Relaxed crystal structures

CsKV2F6 (P63/mmc), relaxed in r2SCAN+U:
{"group": "P6_3/mmc", "cell": {"a": 6.034, "c": 10.08}, "sites": [["K", "2a", 0, 0, 0], ["Cs", "2c", "1/3", "2/3", 0.25], ["V", "4f", "1/3", "2/3", 0.6141], ["F", "6g", 0.5, 0, 0], ["F", "6h", 0.8181, 0.6362, 0.25]]}

CsKV2F6 (P63/mmc), relaxed in r2SCAN+U:
{"group": "P6_3/mmc", "cell": {"a": 6.079, "c": 9.919}, "sites": [["Cs", "2a", 0, 0, 0], ["K", "2c", "1/3", "2/3", 0.25], ["V", "4f", "1/3", "2/3", 0.6131], ["F", "6g", 0.5, 0, 0], ["F", "6h", 0.8168, 0.6336, 0.25]]}

CsVF3 (R-3m), relaxed in r2SCAN:
{"group": "R-3m", "cell": {"a": 6.239, "c": 22.669}, "sites": [["Cs", "3a", 0, 0, 0], ["Cs", "6c", 0, 0, 0.2151], ["V", "3b", 0, 0, 0.5], ["V", "6c", 0, 0, 0.3806], ["F", "9e", 0.5, 0, 0], ["F", "18h", 0.1463, 0.8537, 0.5592]]}

Cs2K2V3F10 (C2/m), relaxed in r2SCAN+U:
{"group": "C2/m", "cell": {"a": 15.278, "b": 6.056, "c": 7.839, "beta": 126.01}, "sites": [["Cs", "4i", 0.8243, 0, 0.4158], ["K", "4i", 0.4625, 0, 0.2039], ["V", "2a", 0, 0, 0], ["V", "4i", 0.2026, 0, 0.1035], ["F", "4i", 0.0509, 0, 0.8064], ["F", "8j", 0.121, 0.2331, 0.1671], ["F", "4i", 0.3534, 0, 0.3897], ["F", "4e", 0.25, 0.25, 0]]}

Cs5V3F11 (C2/m), relaxed in r2SCAN+U:
{"group": "C2/m", "cell": {"a": 14.62, "b": 6.42, "c": 8.331, "beta": 104.35}, "sites": [["Cs", "2d", 0, 0.5, 0.5], ["Cs", "4i", 0.187, 0, 0.382], ["Cs", "4i", 0.3458, 0, 0.9929], ["V", "2a", 0, 0, 0], ["V", "4i", 0.9167, 0, 0.2597], ["F", "4i", 0.8576, 0, 0.9999], ["F", "8j", 0.0102, 0.2186, 0.1888], ["F", "8j", 0.829, 0.2282, 0.3046], ["F", "2c", 0, 0, 0.5]]}

Cs3K2V3F11 (C2/m), relaxed in r2SCAN+U:
{"group": "C2/m", "cell": {"a": 13.843, "b": 6.361, "c": 8.093, "beta": 102.58}, "sites": [["Cs", "2d", 0, 0.5, 0.5], ["K", "4i", 0.184, 0, 0.3777], ["Cs", "4i", 0.3501, 0, 0.9746], ["V", "2a", 0, 0, 0], ["V", "4i", 0.9094, 0, 0.2657], ["F", "4i", 0.8509, 0, 0.9985], ["F", "8j", 0.0117, 0.2166, 0.1949], ["F", "8j", 0.8169, 0.2249, 0.326], ["F", "2c", 0, 0, 0.5]]}

Cs4V3F10 (C2/m), relaxed in r2SCAN+U:
{"group": "C2/m", "cell": {"a": 15.601, "b": 6.235, "c": 7.896, "beta": 124.09}, "sites": [["Cs", "4i", 0.8127, 0, 0.4123], ["Cs", "4i", 0.4659, 0, 0.2171], ["V", "2a", 0, 0, 0], ["V", "4i", 0.1973, 0, 0.0924], ["F", "4i", 0.0511, 0, 0.8059], ["F", "8j", 0.1193, 0.2198, 0.1657], ["F", "4i", 0.3294, 0, 0.3805], ["F", "4e", 0.25, 0.25, 0]]}
